Relaxed crystal structures

Sc6AsSe5 (C2/m), relaxed in r2SCAN:
{"group": "C2/m", "cell": {"a": 6.689, "b": 11.612, "c": 6.71, "beta": 109.45}, "sites": [["Sc", "4i", 0.24, 0, 0.7603], ["Sc", "8j", 0.2401, 0.1601, 0.2406], ["As", "2a", 0, 0, 0], ["Se", "2d", 0, 0.5, 0.5], ["Se", "4g", 0, 0.3335, 0], ["Se", "4h", 0, 0.1696, 0.5]]}

RhAsSe (P213), relaxed in r2SCAN:
{"group": "P2_13", "cell": {"a": 5.969}, "sites": [["Rh", "4a", 0.005, 0.005, 0.005], ["As", "4a", 0.6182, 0.6182, 0.6182], ["Se", "4a", 0.3828, 0.3828, 0.3828]]}

Na3AsSe3 (P213), relaxed in r2SCAN:
{"group": "P2_13", "cell": {"a": 8.899}, "sites": [["Na", "4a", 0.085, 0.085, 0.085], ["Na", "4a", 0.314, 0.314, 0.314], ["Na", "4a", 0.8215, 0.8215, 0.8215], ["As", "4a", 0.5283, 0.5283, 0.5283], ["Se", "12b", 0.0004, 0.2281, 0.3903]]}

ErAsSe (Pnma), relaxed in r2SCAN:
{"group": "Pnma", "cell": {"a": 17.328, "b": 3.862, "c": 3.896}, "sites": [["Er", "4c", 0.1397, 0.25, 0.2353], ["As", "4c", 0.0016, 0.25, 0.7154], ["Se", "4c", 0.3124, 0.25, 0.2376]]}

K3AsSe3 (P213), relaxed in r2SCAN:
{"group": "P2_13", "cell": {"a": 9.755}, "sites": [["K", "4a", 0.0773, 0.0773, 0.0773], ["K", "4a", 0.3132, 0.3132, 0.3132], ["K", "4a", 0.8172, 0.8172, 0.8172], ["As", "4a", 0.5232, 0.5232, 0.5232], ["Se", "12b", 0.0049, 0.2112, 0.4006]]}

Tl3AsSe3 (R3m), relaxed in r2SCAN:
{"group": "R3m", "cell": {"a": 10.074, "c": 7.203}, "sites": [["Tl", "9b", 0.1315, 0.8685, 0], ["As", "3a", 0, 0, 0.5843], ["Se", "9b", 0.1241, 0.8759, 0.44]]}

LiAsSe2 (Cc), relaxed in r2SCAN:
{"group": "Cc", "cell": {"a": 12.48, "b": 5.612, "c": 5.637, "beta": 112.72}, "sites": [["Li", "4a", 0, 0.2323, 0], ["As", "4a", 0.2155, 0.283, 0.6711], ["Se", "4a", 0.0136, 0.2634, 0.5193], ["Se", "4a", 0.2574, 0.2869, 0.2768]]}

Ag3AsSe3 (R3c), relaxed in r2SCAN:
{"group": "R3c", "cell": {"a": 11.389, "c": 8.957}, "sites": [["Ag", "18b", 0.0306, 0.4071, 0], ["As", "6a", 0, 0, 0.1219], ["Se", "18b", 0.2132, 0.4517, 0.6569]]}

KAsSe2 (Cc), relaxed in r2SCAN:
{"group": "Cc", "cell": {"a": 7.846, "b": 10.754, "c": 12.737, "beta": 107.73}, "sites": [["K", "4a", 0, 0.0287, 0], ["K", "4a", 0.1989, 0.2703, 0.7606], ["As", "4a", 0.0956, 0.4028, 0.0873], ["As", "4a", 0.2686, 0.1752, 0.3194], ["Se", "4a", 0.0461, 0.0282, 0.2606], ["Se", "4a", 0.1063, 0.3729, 0.2813], ["Se", "4a", 0.2948, 0.2626, 0.0509], ["Se", "4a", 0.302, 0.2006, 0.5171]]}

IrAsSe (P213), relaxed in r2SCAN:
{"group": "P2_13", "cell": {"a": 5.972}, "sites": [["Ir", "4a", 0.005, 0.005, 0.005], ["As", "4a", 0.6193, 0.6193, 0.6193], ["Se", "4a", 0.3831, 0.3831, 0.3831]]}

RhAsSe (P213), relaxed in r2SCANh:
{"group": "P2_13", "cell": {"a": 5.947}, "sites": [["Rh", "4a", 0.0048, 0.0048, 0.0048], ["As", "4a", 0.6179, 0.6179, 0.6179], ["Se", "4a", 0.383, 0.383, 0.383]]}
